Relaxed point defects in KSbO2 (C2/c)

Each is one defect in a periodic cell, named by the atoms that it adds and removes. Nearby atoms may have rearranged, and its site needn't be the most stable one. Unless it was free, the lattice is the bulk crystal's, which may come from another functional.

K in place of one O atom (K13O23Sb12, charge +1), loosely relaxed in r2SCAN+rVV10:
48
Lattice="3.2025 -8.019 -4.5844 -3.2025 -8.019 4.5844 -8.5771 -4.0095 -4.6354" pbc="T T T"
Sb -6.182 -11.278 -8.027
Sb -3.826 -8.59 -5.853
K -3.808 -13.152 -5.773
O -6.326 -11.762 -5.779
K 0.018 -9.093 -5.753
O -5.419 -7.45 -5.652
O -1.474 -11.641 -5.569
Sb -5.381 -15.475 -3.767
O -3.812 -7.98 -3.672
O -7.927 -4.552 -3.569
Sb -1.542 -11.22 -3.46
K -1.466 -6.856 -3.537
O -7.029 -16.503 -3.395
Sb -9.274 -11.35 -3.433
K -4.72 -10.292 -3.439
O -6.861 -8.607 -3.423
Sb -5.566 -7.118 -3.438
O -3.112 -12.453 -3.321
O 0.849 -8.513 -3.276
K -6.033 -12.572 -3.22
O -3.077 -4.39 -3.244
O -5.544 -15.353 -1.549
O -5.595 -7.734 -1.363
O -1.653 -11.583 -1.334
Sb -7.01 -9.138 -1.341
O -1.614 -3.569 -1.306
K 0.72 -13.26 -1.214
Sb -3.143 -12.86 -1.152
O -9.546 -11.657 -1.224
Sb 0.612 -8.879 -1.243
O -8.629 -8.032 -1.198
K 0.752 -5.134 -1.155
O -4.718 -11.655 -1.052
K -3.095 -8.929 -1.116
O -0.806 -7.54 -1.066
Sb -3.121 -4.85 -1.134
O -0.788 -15.638 -0.921
K -7.319 -13.097 -0.805
O -7.159 -8.79 0.856
O -3.237 -12.451 0.963
O -3.22 -4.424 0.995
K -0.909 -11.023 1.114
K -4.762 -7.014 1.128
K -0.806 -3.043 1.135
Sb -4.745 -11.185 1.158
K -8.788 -11.006 1.214
O -2.362 -8.476 1.348
Sb -2.478 -8.897 3.443

K in place of one O atom (K13O23Sb12, charge +3), loosely relaxed in r2SCAN+rVV10:
48
Lattice="3.2025 -8.019 -4.5844 -3.2025 -8.019 4.5844 -8.5771 -4.0095 -4.6354" pbc="T T T"
Sb -6.072 -11.191 -8.064
Sb -7.558 -13.125 -5.979
Sb -3.874 -8.701 -5.936
K -3.67 -13.186 -5.85
O -6.127 -11.831 -5.805
K -7.787 -17.025 -5.693
K 0.029 -9.1 -5.74
O -5.509 -7.629 -5.66
O -5.354 -15.532 -5.647
O -1.356 -11.645 -5.54
K -4.586 -10.824 -3.797
O -3.88 -8.305 -3.727
O -7.74 -4.385 -3.725
O -4.04 -16.379 -3.571
K -9.19 -7.142 -3.607
Sb -5.484 -15.036 -3.513
Sb -5.594 -7.37 -3.473
K -1.509 -7.029 -3.47
O -7.088 -16.183 -3.38
Sb -1.365 -11.316 -3.384
O -2.871 -12.589 -3.33
O -6.914 -8.842 -3.316
O -3.084 -4.498 -3.265
O 0.942 -8.466 -3.234
K -7.066 -11.481 -2.963
O -9.501 -11.648 -1.745
O -5.579 -15.433 -1.408
O -1.548 -3.607 -1.369
O -1.609 -11.681 -1.285
O -5.55 -7.727 -1.336
Sb -3.153 -12.943 -1.188
K -3.243 -9.213 -1.247
K 0.818 -5.184 -1.227
Sb -3.056 -4.864 -1.177
O -4.729 -11.721 -1.142
Sb -7.113 -8.872 -1.032
O -0.746 -15.534 -0.919
K -7.167 -13.386 -0.836
O -0.343 -8.045 -0.337
O -3.266 -12.52 0.924
Sb -1.479 -7.015 0.987
O -3.044 -4.535 1.014
Sb -4.773 -11.263 1.073
K -0.994 -10.917 1.122
K -4.961 -6.983 1.148
K -8.615 -10.961 1.166
O -2.773 -8.411 1.228
Sb -2.507 -8.844 3.397

K in place of one O atom (K13O23Sb12, charge -1), loosely relaxed in r2SCAN+rVV10:
48
Lattice="3.2025 -8.019 -4.5844 -3.2025 -8.019 4.5844 -8.5771 -4.0095 -4.6354" pbc="T T T"
Sb -6.16 -11.242 -7.976
O -6.342 -11.766 -5.85
Sb -3.82 -8.617 -5.876
K -3.783 -13.117 -5.755
K 0.034 -9.067 -5.751
O -5.397 -7.449 -5.665
O -1.463 -11.558 -5.559
Sb -5.364 -15.446 -3.785
O -3.818 -7.981 -3.629
K -1.471 -6.85 -3.553
O -7.931 -4.569 -3.558
K -9.385 -7.073 -3.475
O -7.005 -16.525 -3.401
Sb -9.317 -11.278 -3.383
Sb -1.515 -11.13 -3.384
K -4.691 -10.314 -3.441
O -6.821 -8.644 -3.415
Sb -5.569 -7.115 -3.432
K -6.114 -12.554 -3.334
O -3.079 -12.455 -3.303
O 0.858 -8.497 -3.301
O -3.088 -4.395 -3.26
O -5.555 -15.335 -1.569
O -1.66 -11.603 -1.31
Sb -6.959 -9.181 -1.304
Sb 0.547 -8.953 -1.302
O -5.617 -7.672 -1.349
O -1.637 -3.549 -1.299
K 0.703 -13.269 -1.196
Sb -3.158 -12.91 -1.189
O -9.572 -11.658 -1.187
O -8.606 -8.105 -1.195
O -4.72 -11.663 -1.074
K -3.088 -8.894 -1.099
O -0.803 -7.534 -1.114
K 0.725 -5.161 -1.139
Sb -3.155 -4.812 -1.117
O -0.777 -15.675 -0.946
K -7.316 -13.08 -0.848
O -7.141 -8.783 0.87
O -3.262 -12.465 0.967
O -3.237 -4.393 1.006
Sb -4.755 -11.183 1.126
K -0.914 -11.028 1.115
K -4.701 -7.009 1.133
K -8.794 -10.999 1.211
O -2.33 -8.575 1.374
Sb -2.484 -8.938 3.468

K in place of one O atom (K13O23Sb12, charge -3), loosely relaxed in r2SCAN+rVV10:
48
Lattice="3.2025 -8.019 -4.5844 -3.2025 -8.019 4.5844 -8.5771 -4.0095 -4.6354" pbc="T T T"
O -4.682 -12.516 -8.05
Sb -5.992 -11.106 -7.778
Sb -3.787 -8.612 -5.858
O -5.909 -11.258 -5.813
O -5.324 -7.447 -5.815
K -3.778 -13.13 -5.703
O -1.472 -11.66 -5.583
K 0.083 -9.111 -5.544
K -6.42 -12.768 -3.892
O -3.83 -8.105 -3.684
Sb -5.118 -15.567 -3.643
O -0.039 -12.178 -3.516
K -4.858 -10.469 -3.486
K -1.529 -6.815 -3.516
O -6.895 -16.433 -3.412
Sb -1.723 -11.133 -3.425
O -6.825 -8.369 -3.445
K -9.29 -6.981 -3.436
Sb -5.393 -6.941 -3.366
Sb -9.265 -11.268 -3.276
O 0.977 -8.268 -3.285
O -3.076 -12.755 -3.235
O -3.076 -4.528 -3.231
Sb 0.131 -9.242 -1.75
Sb -7.256 -9.411 -1.743
O -5.497 -15.341 -1.44
O -5.22 -7.078 -1.448
O -1.786 -11.559 -1.311
O -1.651 -3.465 -1.291
K 0.698 -13.196 -1.165
Sb -3.168 -12.982 -1.178
O -9.594 -11.652 -1.169
O -0.872 -7.672 -1.163
O -4.775 -11.845 -1.111
K -3.267 -8.915 -1.071
O -8.55 -8.041 -1.109
K 0.703 -5.225 -1.073
O -0.756 -15.614 -0.966
K -7.215 -13.051 -1.016
Sb -3.101 -4.816 -0.989
O -3.282 -12.467 1.04
Sb -4.812 -11.237 1.14
K -0.974 -11.013 1.109
K -4.776 -7.174 1.123
K -8.735 -11.068 1.216
O -7.118 -8.981 1.219
O -2.466 -8.727 1.452
Sb -2.543 -8.92 3.463

K in place of one O atom (K13O23Sb12, charge +2, atomic moments summing to 0.6 μB), loosely relaxed in r2SCAN+rVV10:
48
Lattice="3.2025 -8.019 -4.5844 -3.2025 -8.019 4.5844 -8.5771 -4.0095 -4.6354" pbc="T T T"
Sb -6.074 -11.221 -8.141
K -7.675 -9.179 -5.85
Sb -3.866 -8.783 -5.87
K -7.632 -17.133 -5.797
K -3.756 -13.131 -5.78
K 0.079 -9.094 -5.765
O -5.337 -15.498 -5.622
O -6.361 -11.784 -5.575
O -5.438 -7.614 -5.638
O -1.405 -11.448 -5.503
K -4.738 -10.869 -3.657
O -3.878 -8.366 -3.674
O -3.973 -16.325 -3.565
K -9.202 -7.1 -3.646
O -7.793 -4.445 -3.597
Sb -5.502 -15.088 -3.475
Sb -5.521 -7.298 -3.45
O -7.035 -16.334 -3.364
K -1.512 -7.054 -3.438
O -2.892 -12.565 -3.304
Sb -1.373 -11.304 -3.346
O -6.906 -8.706 -3.288
O 1.035 -8.585 -3.295
O -3.133 -4.376 -3.33
K -7.365 -11.359 -2.948
O -5.551 -15.546 -1.369
Sb 0.897 -9.098 -1.371
O -1.581 -3.781 -1.375
O -9.346 -11.684 -1.332
O -5.509 -7.643 -1.308
Sb -3.257 -4.839 -1.262
Sb -3.136 -12.985 -1.169
Sb -10.887 -12.814 -1.236
O -1.557 -11.785 -1.248
K -3.258 -9.263 -1.204
O -4.673 -11.72 -1.082
Sb -7.063 -8.804 -1.03
O -0.708 -7.996 -0.983
O -0.635 -15.507 -0.932
K -7.072 -13.364 -0.91
Sb -1.597 -6.886 0.472
O -3.247 -12.589 0.948
O -3.11 -4.576 0.953
Sb -4.713 -11.277 1.126
K -0.942 -11.002 1.135
K -8.665 -10.927 1.141
K -4.859 -6.983 1.186
O -2.538 -8.4 1.273

K in place of one Sb atom (K13O24Sb11, charge -2), loosely relaxed in r2SCAN+rVV10:
48
Lattice="3.2025 -8.019 -4.5844 -3.2025 -8.019 4.5844 -8.5771 -4.0095 -4.6354" pbc="T T T"
K -6.167 -10.691 -8.071
K -4.019 -13.015 -5.812
O -6.304 -11.538 -5.718
K -7.797 -9.126 -5.681
K 0.22 -8.995 -5.718
Sb -3.866 -8.906 -5.704
O -5.4 -15.661 -5.616
O -1.455 -11.598 -5.635
O -5.386 -7.648 -5.606
O -7.58 -4.701 -3.739
O -3.945 -8.497 -3.606
Sb -5.517 -15.27 -3.482
K -9.369 -14.808 -3.49
O -7.885 -12.454 -3.477
Sb -9.375 -11.207 -3.483
Sb -1.563 -11.197 -3.5
K -5.531 -11 -3.378
Sb -5.438 -7.175 -3.442
K -1.478 -7.025 -3.438
O -7.028 -16.55 -3.329
O -3.057 -12.517 -3.327
O -6.986 -8.387 -3.296
O -3.007 -4.422 -3.307
O 0.604 -8.693 -3.199
O -9.499 -11.54 -1.362
O -5.566 -15.662 -1.323
O -1.597 -11.665 -1.323
O -5.525 -7.618 -1.318
O -1.571 -3.652 -1.302
K 0.819 -13.119 -1.247
Sb -3.111 -12.921 -1.216
K -3.052 -9.114 -1.198
Sb -7.06 -8.859 -1.182
Sb 0.834 -8.818 -1.233
Sb -3.139 -4.845 -1.178
K -7.112 -13.112 -1.123
Sb -11.019 -12.823 -1.12
O -4.608 -11.659 -0.988
O -0.682 -7.533 -0.978
O -3.222 -4.395 0.939
O -3.136 -12.554 0.996
O -7.16 -8.467 0.964
K -8.693 -11.018 1.083
O -2.294 -8.435 1.142
K -4.663 -6.966 1.052
K -0.812 -2.813 1.144
Sb -4.628 -11.252 1.166
O -3.882 -7.527 3.382

K in place of one Sb atom (K13O24Sb11, charge -1, atomic moments summing to 0.7 μB), loosely relaxed in r2SCAN+rVV10:
48
Lattice="3.2025 -8.019 -4.5844 -3.2025 -8.019 4.5844 -8.5771 -4.0095 -4.6354" pbc="T T T"
K -6.172 -10.673 -8.068
K -3.987 -13.03 -5.819
Sb -7.736 -12.789 -5.83
O -6.277 -11.546 -5.718
K -7.794 -9.1 -5.683
K 0.183 -9.016 -5.709
Sb -3.877 -8.897 -5.707
O -5.406 -15.645 -5.613
O -1.454 -11.613 -5.637
O -5.398 -7.635 -5.606
O -7.595 -4.747 -3.796
O -3.946 -8.493 -3.607
Sb -5.514 -15.272 -3.473
K -9.362 -14.874 -3.495
O -7.888 -12.463 -3.529
Sb -9.372 -11.203 -3.487
Sb -1.56 -11.2 -3.507
K -5.487 -10.981 -3.372
Sb -5.441 -7.181 -3.437
K -1.497 -7.025 -3.441
O -7.033 -16.55 -3.33
O -3.053 -12.514 -3.325
O -6.996 -8.391 -3.296
O -3.003 -4.429 -3.308
O 0.613 -8.731 -3.149
O -9.482 -11.525 -1.384
O -5.568 -15.666 -1.322
O -1.586 -11.653 -1.325
O -5.528 -7.628 -1.319
O -1.562 -3.634 -1.308
K 0.818 -13.083 -1.246
Sb -3.098 -12.916 -1.215
K -3.085 -9.124 -1.185
Sb -7.07 -8.854 -1.179
Sb -3.125 -4.842 -1.179
K -7.078 -13.124 -1.131
O -4.605 -11.667 -0.989
O -0.702 -7.532 -0.95
O -3.211 -4.395 0.938
O -3.127 -12.554 0.996
O -7.163 -8.47 0.965
K -4.712 -6.947 1.042
K -8.666 -11.012 1.09
K -0.817 -2.832 1.145
Sb -4.632 -11.258 1.152
O -2.286 -8.458 1.212
O -3.918 -7.526 3.381
Sb -2.45 -8.751 3.474

Sb in place of one O atom (K12O23Sb13, charge +1), loosely relaxed in r2SCAN+rVV10:
48
Lattice="3.2025 -8.019 -4.5844 -3.2025 -8.019 4.5844 -8.5771 -4.0095 -4.6354" pbc="T T T"
Sb -6.123 -11.251 -8.069
K -7.706 -17.145 -5.836
K -7.655 -9.085 -5.763
K 0.104 -9.085 -5.782
Sb -3.891 -8.841 -5.817
K -3.837 -13.063 -5.731
O -6.426 -11.643 -5.716
O -5.356 -15.681 -5.633
O -5.365 -7.539 -5.648
O -1.472 -11.362 -5.54
O -3.875 -8.34 -3.663
K -1.466 -6.999 -3.571
O -7.83 -4.49 -3.625
Sb -5.478 -15.232 -3.522
K -5.076 -10.843 -3.501
K -9.299 -7.063 -3.545
Sb -5.425 -7.116 -3.463
O -7.008 -16.487 -3.362
Sb -1.45 -11.181 -3.393
O -2.978 -12.43 -3.276
O 0.999 -8.604 -3.272
O -6.892 -8.42 -3.309
O -3.121 -4.202 -3.326
Sb -8.049 -11.573 -2.839
O -5.495 -15.718 -1.397
O -1.528 -11.678 -1.253
O -0.903 -7.919 -1.278
O -5.483 -7.444 -1.34
Sb -3.297 -4.74 -1.279
O -1.586 -3.716 -1.325
O -9.331 -11.828 -1.247
K -3.33 -9.251 -1.247
Sb 0.787 -9.004 -1.25
Sb -6.929 -8.809 -1.157
Sb -3.075 -12.894 -1.136
O -4.595 -11.645 -0.983
O -0.651 -15.532 -0.936
K -6.725 -13.428 -0.891
Sb -1.647 -6.983 0.341
O -3.192 -4.454 0.938
O -3.197 -12.562 1.006
O -7.1 -8.372 0.976
K -8.654 -10.886 1.108
Sb -4.639 -11.205 1.175
K -0.832 -10.995 1.152
K -4.88 -6.888 1.178
O -2.587 -8.443 1.315
Sb -2.431 -8.885 3.4

Sb in place of one O atom (K12O23Sb13, charge +3), loosely relaxed in r2SCAN+rVV10:
48
Lattice="3.2025 -8.019 -4.5844 -3.2025 -8.019 4.5844 -8.5771 -4.0095 -4.6354" pbc="T T T"
O -6.136 -11.161 -6.177
K -3.823 -12.994 -5.773
K -0.001 -9.127 -5.782
Sb -3.843 -8.857 -5.614
O -5.373 -7.623 -5.586
O -5.399 -15.49 -5.505
O -1.478 -11.543 -5.49
Sb -7.744 -13.64 -3.796
Sb 2.558 -7.225 -3.849
O -7.827 -4.57 -3.804
O -3.864 -16.27 -3.584
O -3.914 -8.34 -3.561
Sb -5.575 -15.417 -3.452
K -9.384 -6.917 -3.463
K -1.626 -6.899 -3.466
Sb -1.536 -11.194 -3.382
K -5.37 -10.794 -3.432
O 0.976 -8.466 -3.392
Sb -5.462 -7.113 -3.427
O -6.934 -16.782 -3.295
O -3.135 -12.374 -3.31
Sb -9.316 -11.078 -3.343
O -6.998 -8.368 -3.242
O -3.124 -4.194 -3.194
Sb 0.936 -8.323 -1.46
O -5.632 -15.475 -1.412
O -1.641 -11.754 -1.266
O -9.443 -11.609 -1.349
O -5.517 -7.508 -1.316
O -1.601 -3.461 -1.255
K 0.829 -12.989 -1.209
Sb -3.28 -12.866 -1.229
Sb -7.023 -8.744 -1.15
K -3.085 -9.07 -1.121
Sb -3.119 -4.731 -1.119
O -4.7 -11.51 -0.996
O -0.64 -7.344 -1.019
K 0.648 -4.878 -0.987
K -6.979 -12.994 -0.852
O -3.436 -12.65 0.987
O -3.175 -4.388 1.015
K -4.714 -6.837 1.108
Sb -4.686 -11.144 1.181
K -8.701 -11.05 1.172
O -2.263 -8.251 1.225
K -1.03 -12.042 1.263
Sb -2.307 -9 3.251
O -3.935 -7.882 3.395

Sb in place of one O atom (K12O23Sb13, charge -1), loosely relaxed in r2SCAN+rVV10:
48
Lattice="3.2025 -8.019 -4.5844 -3.2025 -8.019 4.5844 -8.5771 -4.0095 -4.6354" pbc="T T T"
O -6.306 -11.507 -6.324
K -7.672 -17.051 -5.812
K 0.105 -9.168 -5.754
K -4.067 -13.043 -5.723
K -7.768 -9.241 -5.747
Sb -3.807 -8.866 -5.695
O -5.327 -15.712 -5.578
O -1.46 -11.61 -5.531
O -5.345 -7.633 -5.536
O -7.958 -4.483 -3.769
Sb -7.225 -13.029 -3.687
O 0.682 -7.832 -3.661
Sb 2.459 -7.012 -3.69
O -3.867 -8.33 -3.543
K -9.225 -7.048 -3.49
K -1.661 -6.773 -3.454
Sb -5.266 -15.381 -3.377
Sb -1.531 -11.178 -3.406
K -5.123 -10.699 -3.354
Sb -5.49 -7.223 -3.383
O -3.043 -12.458 -3.283
O -6.964 -8.513 -3.336
O -6.838 -16.61 -3.227
O -3.038 -4.298 -3.158
Sb 0.697 -8.803 -1.754
O -9.515 -11.568 -1.352
O -1.606 -11.635 -1.284
O -5.545 -7.751 -1.303
O -5.45 -15.697 -1.241
Sb -3.153 -12.873 -1.155
Sb -7.074 -9.014 -1.172
O -1.533 -3.611 -1.218
K -3.081 -9.108 -1.135
O -0.793 -7.636 -1.147
Sb -3.105 -4.808 -1.07
O -4.633 -11.575 -0.922
K -7.142 -13.132 -0.726
O -7.082 -8.814 0.944
O -3.228 -12.53 1.038
O -3.178 -4.367 1.026
Sb -0.798 -7.245 1.081
K -4.768 -6.934 1.07
K -0.881 -11.333 1.235
Sb -4.64 -11.173 1.231
K -8.749 -11.056 1.179
O -2.376 -8.441 1.234
Sb -2.414 -8.868 3.341
O -3.931 -7.622 3.413

Sb in place of one O atom (K12O23Sb13, charge -3), loosely relaxed in r2SCAN+rVV10:
48
Lattice="3.2025 -8.019 -4.5844 -3.2025 -8.019 4.5844 -8.5771 -4.0095 -4.6354" pbc="T T T"
O -6.343 -11.455 -6.312
K -7.684 -17.036 -5.799
K 0.075 -9.141 -5.8
K -4.089 -13.045 -5.709
K -7.784 -9.207 -5.75
Sb -3.804 -8.854 -5.704
O -1.441 -11.546 -5.509
O -5.333 -7.6 -5.536
Sb -7.166 -13.142 -3.706
O 0.682 -7.881 -3.676
Sb 2.433 -7.021 -3.696
O -7.987 -4.489 -3.735
O 0.021 -12.324 -3.53
O -3.869 -8.339 -3.509
K -9.218 -7.056 -3.492
Sb -5.264 -15.346 -3.445
Sb -1.538 -11.102 -3.417
K -5.138 -10.718 -3.377
O -6.943 -8.521 -3.367
Sb -5.482 -7.221 -3.352
K -1.653 -6.785 -3.447
O -3.022 -12.435 -3.3
O -6.806 -16.667 -3.222
O -3.01 -4.359 -3.158
Sb 0.713 -8.835 -1.698
O -1.622 -11.585 -1.283
O -9.54 -11.512 -1.301
O -5.554 -7.777 -1.296
O -5.484 -15.653 -1.239
Sb -3.128 -12.885 -1.182
Sb -7.055 -9.108 -1.181
O -1.566 -3.573 -1.213
K -3.069 -9.101 -1.11
O -0.781 -7.586 -1.118
O -8.521 -7.782 -1.03
Sb -3.102 -4.836 -1.011
O -4.611 -11.581 -0.944
K -7.201 -13.093 -0.727
O -7.08 -8.905 0.89
O -3.236 -12.541 1.043
Sb -0.836 -7.109 1.024
K -4.765 -6.95 1.061
K -0.888 -11.337 1.234
Sb -4.657 -11.184 1.22
K -8.751 -11.08 1.215
O -2.31 -8.478 1.251
Sb -2.375 -8.861 3.336
O -3.932 -7.654 3.399

Sb in place of one O atom (K12O23Sb13, charge +2, atomic moments summing to 0.6 μB), loosely relaxed in r2SCAN+rVV10:
48
Lattice="3.2025 -8.019 -4.5844 -3.2025 -8.019 4.5844 -8.5771 -4.0095 -4.6354" pbc="T T T"
Sb -6.106 -11.265 -8.086
O -6.274 -11.684 -5.858
K -7.748 -17.126 -5.787
K -3.783 -13.068 -5.768
K -7.659 -9.112 -5.819
K 0.088 -9.097 -5.786
Sb -3.893 -8.837 -5.83
O -5.348 -15.542 -5.634
O -5.385 -7.553 -5.633
O -1.468 -11.36 -5.524
O -3.88 -8.397 -3.68
O -7.832 -4.525 -3.655
Sb -5.482 -15.174 -3.482
K -5.08 -10.934 -3.547
Sb -5.433 -7.191 -3.482
K -1.471 -7.049 -3.52
O -7.032 -16.39 -3.366
Sb -1.418 -11.24 -3.382
O -3.159 -4.17 -3.369
O -2.966 -12.454 -3.282
O 1 -8.638 -3.296
O -6.899 -8.524 -3.291
Sb -8.137 -11.154 -2.587
O -5.505 -15.693 -1.387
Sb -3.341 -4.752 -1.351
O -1.605 -3.776 -1.361
K -3.256 -9.276 -1.251
Sb 0.891 -9 -1.322
O -5.456 -7.551 -1.33
O -1.532 -11.712 -1.242
Sb -3.096 -12.908 -1.136
O -9.35 -11.796 -1.135
Sb -7.004 -8.749 -1.135
O -0.711 -7.847 -1.142
O -0.684 -15.598 -0.959
O -4.609 -11.634 -0.995
K -6.79 -13.387 -0.949
Sb -1.709 -6.883 0.327
O -3.191 -4.559 0.924
O -3.217 -12.572 0.989
O -7.159 -8.405 0.956
K -0.737 -3.112 1.042
K -0.853 -10.951 1.148
Sb -4.65 -11.209 1.156
K -8.682 -10.842 1.18
K -4.896 -6.941 1.195
O -2.465 -8.409 1.32
Sb -2.427 -8.898 3.426

Sb in place of one K atom (K11O24Sb13, charge +4), loosely relaxed in r2SCAN+rVV10:
48
Lattice="3.2025 -8.019 -4.5844 -3.2025 -8.019 4.5844 -8.5771 -4.0095 -4.6354" pbc="T T T"
O -4.612 -12.329 -8.053
Sb -6.167 -11.073 -8.065
O -5.808 -7.312 -6.177
Sb -4.256 -8.639 -6.061
K -7.665 -17.305 -5.921
O -6.35 -11.606 -5.931
K 0.048 -8.891 -5.881
O -5.525 -15.732 -5.642
K -3.826 -12.858 -5.595
O -1.345 -11.517 -5.602
O -4.235 -8.244 -4
O -4.038 -16.231 -3.664
Sb -5.627 -15 -3.687
O -7.585 -15.913 -3.635
O -8.131 -13.245 -3.591
Sb -1.252 -11.093 -3.617
K -1.652 -7.013 -3.644
K -9.368 -7.084 -3.485
K -5.399 -10.914 -3.406
O 0.846 -8.292 -3.447
O -7.047 -8.458 -3.26
Sb -5.681 -7.075 -3.329
O -2.859 -4.334 -3.292
O -2.752 -12.197 -2.973
O -5.844 -15.569 -1.668
Sb 0.815 -8.961 -1.517
O -9.479 -11.857 -1.366
K -3.196 -9.023 -1.361
O -5.589 -7.465 -1.339
Sb -3.041 -4.85 -1.25
O -1.469 -3.66 -1.281
K -6.938 -13.001 -1.098
Sb -7.085 -8.815 -1.083
O -0.621 -15.611 -0.956
O -0.725 -7.839 -1.028
K 0.683 -5.264 -1.012
Sb -2.754 -12.637 -0.929
Sb -11 -12.979 -0.824
O -1.196 -11.32 -0.795
O -4.347 -11.527 -0.74
O -3.112 -4.476 0.931
K -8.572 -10.949 1.103
Sb -0.816 -10.86 1.125
Sb -0.83 -7.688 1.122
O -2.622 -11.919 1.248
O -2.093 -9.248 1.194
K -4.748 -6.869 1.167
Sb -4.568 -11.01 1.306

Sb in place of one K atom (K11O24Sb13, charge +2), loosely relaxed in r2SCAN+rVV10:
48
Lattice="3.2025 -8.019 -4.5844 -3.2025 -8.019 4.5844 -8.5771 -4.0095 -4.6354" pbc="T T T"
O -4.636 -12.356 -8.124
O -6.261 -11.537 -5.972
Sb -3.932 -8.798 -5.865
K -7.709 -17.192 -5.824
Sb -7.742 -12.835 -5.777
K 0.043 -8.932 -5.781
O -5.508 -7.571 -5.778
K -3.865 -13.035 -5.694
O -5.398 -15.597 -5.631
O -1.429 -11.562 -5.622
O -7.763 -12.257 -3.68
O -4.014 -8.329 -3.737
Sb -1.457 -11.111 -3.62
Sb -5.557 -7.125 -3.554
Sb -5.505 -15.161 -3.524
K -5.459 -10.87 -3.469
K -1.584 -6.981 -3.511
O -6.944 -16.509 -3.395
Sb 2.339 -7.154 -3.425
O 0.875 -8.473 -3.29
O -7.026 -8.419 -3.327
O -2.902 -4.411 -3.305
O -2.931 -12.383 -3.177
O -5.6 -15.564 -1.391
O -9.513 -11.794 -1.409
O -5.549 -7.451 -1.406
K -3.229 -8.989 -1.336
O -1.603 -3.486 -1.287
K -7.027 -13.056 -1.213
Sb -3.077 -12.754 -1.171
Sb -7.028 -8.758 -1.172
Sb -3.068 -4.801 -1.198
O -1.557 -11.456 -1.051
O -0.755 -7.654 -1.043
K 0.72 -5.146 -1.045
Sb -10.98 -12.979 -0.893
O -4.546 -11.51 -0.893
Sb -1.122 -10.998 0.948
O -7.087 -8.284 0.937
O -3.202 -4.376 0.984
K -8.618 -10.925 1.052
O -2.016 -9.172 1.077
Sb -0.943 -7.429 1.094
K -4.696 -6.932 1.102
O -2.911 -11.947 1.197
Sb -4.737 -11.002 1.21
K -0.87 -2.961 1.211
O -3.883 -7.679 3.574

Sb in place of one K atom (K11O24Sb13, charge +3, atomic moments summing to 0.7 μB), loosely relaxed in r2SCAN+rVV10:
48
Lattice="3.2025 -8.019 -4.5844 -3.2025 -8.019 4.5844 -8.5771 -4.0095 -4.6354" pbc="T T T"
O -4.626 -12.374 -8.132
O -6.225 -11.496 -5.979
Sb -7.7 -12.811 -5.782
K 0.071 -8.943 -5.759
Sb -3.952 -8.749 -5.831
O -5.542 -7.599 -5.759
K -3.852 -13.028 -5.699
O -5.4 -15.589 -5.601
O -1.446 -11.548 -5.616
O -4.009 -8.337 -3.754
O -7.732 -12.267 -3.684
Sb -1.472 -11.109 -3.608
Sb -5.518 -15.264 -3.54
K -5.448 -10.871 -3.458
Sb -5.563 -7.125 -3.535
K -1.551 -6.955 -3.495
O -6.975 -16.565 -3.364
Sb 2.363 -7.149 -3.442
O 0.891 -8.452 -3.277
O -7.04 -8.413 -3.307
O -2.921 -4.402 -3.305
O -2.953 -12.387 -3.175
O -5.614 -15.521 -1.433
O -9.502 -11.801 -1.415
O -5.537 -7.473 -1.403
K -3.201 -8.981 -1.339
O -1.613 -3.482 -1.292
K 0.837 -13.207 -1.213
K -7.031 -13.019 -1.2
Sb -3.092 -12.747 -1.166
Sb -7.017 -8.762 -1.194
Sb -3.083 -4.792 -1.197
O -1.57 -11.444 -1.06
O -0.733 -7.669 -1.041
K 0.684 -5.139 -1.045
Sb -10.972 -12.988 -0.907
O -4.563 -11.503 -0.893
Sb -1.149 -10.989 0.923
O -7.074 -8.289 0.94
K -8.61 -10.979 1.047
O -3.214 -4.369 0.982
O -2.012 -9.163 1.071
Sb -0.916 -7.433 1.091
K -4.667 -6.926 1.106
O -2.923 -11.94 1.184
Sb -4.753 -10.995 1.211
K -0.888 -2.959 1.205
O -3.872 -7.687 3.569

Sb in place of one K atom (K11O24Sb13, charge +1, atomic moments summing to 0.6 μB), loosely relaxed in r2SCAN+rVV10:
48
Lattice="3.2025 -8.019 -4.5844 -3.2025 -8.019 4.5844 -8.5771 -4.0095 -4.6354" pbc="T T T"
O -6.233 -11.431 -6.022
K -7.726 -17.201 -5.823
Sb -7.677 -12.781 -5.776
K -7.759 -9.021 -5.782
K 0.092 -8.986 -5.813
Sb -3.866 -8.772 -5.783
K -3.873 -13 -5.696
O -5.361 -7.477 -5.684
O -5.424 -15.624 -5.641
O -1.453 -11.496 -5.578
O -7.687 -12.125 -3.704
Sb -1.476 -11.078 -3.562
O -3.958 -8.322 -3.641
O -7.833 -4.373 -3.584
Sb -5.509 -15.191 -3.525
K -5.397 -10.825 -3.486
Sb 2.375 -7.151 -3.492
Sb -5.485 -7.086 -3.502
K -1.551 -6.98 -3.461
O -6.945 -16.54 -3.35
O -6.991 -8.354 -3.336
O 0.902 -8.445 -3.321
O -3.135 -4.366 -3.283
O -2.957 -12.298 -3.187
O -5.535 -15.561 -1.376
O -9.48 -11.736 -1.415
O -5.559 -7.447 -1.35
O -1.636 -3.559 -1.297
K -7.025 -13.04 -1.247
K -3.236 -9.039 -1.225
Sb -7.033 -8.763 -1.196
Sb -3.152 -4.799 -1.184
Sb -3.148 -12.809 -1.085
Sb -10.917 -13 -0.975
O -4.671 -11.577 -0.997
O -0.748 -7.682 -1.036
O -1.646 -11.458 -0.948
Sb -0.886 -10.915 0.913
O -7.108 -8.327 0.923
O -3.375 -12.565 1.016
O -3.232 -4.374 1.005
K -8.65 -10.912 1.064
Sb -0.895 -7.364 1.073
K -4.779 -6.854 1.143
Sb -4.775 -11.179 1.153
O -1.925 -9.127 1.151
K -0.865 -2.952 1.177
O -3.84 -7.733 3.491
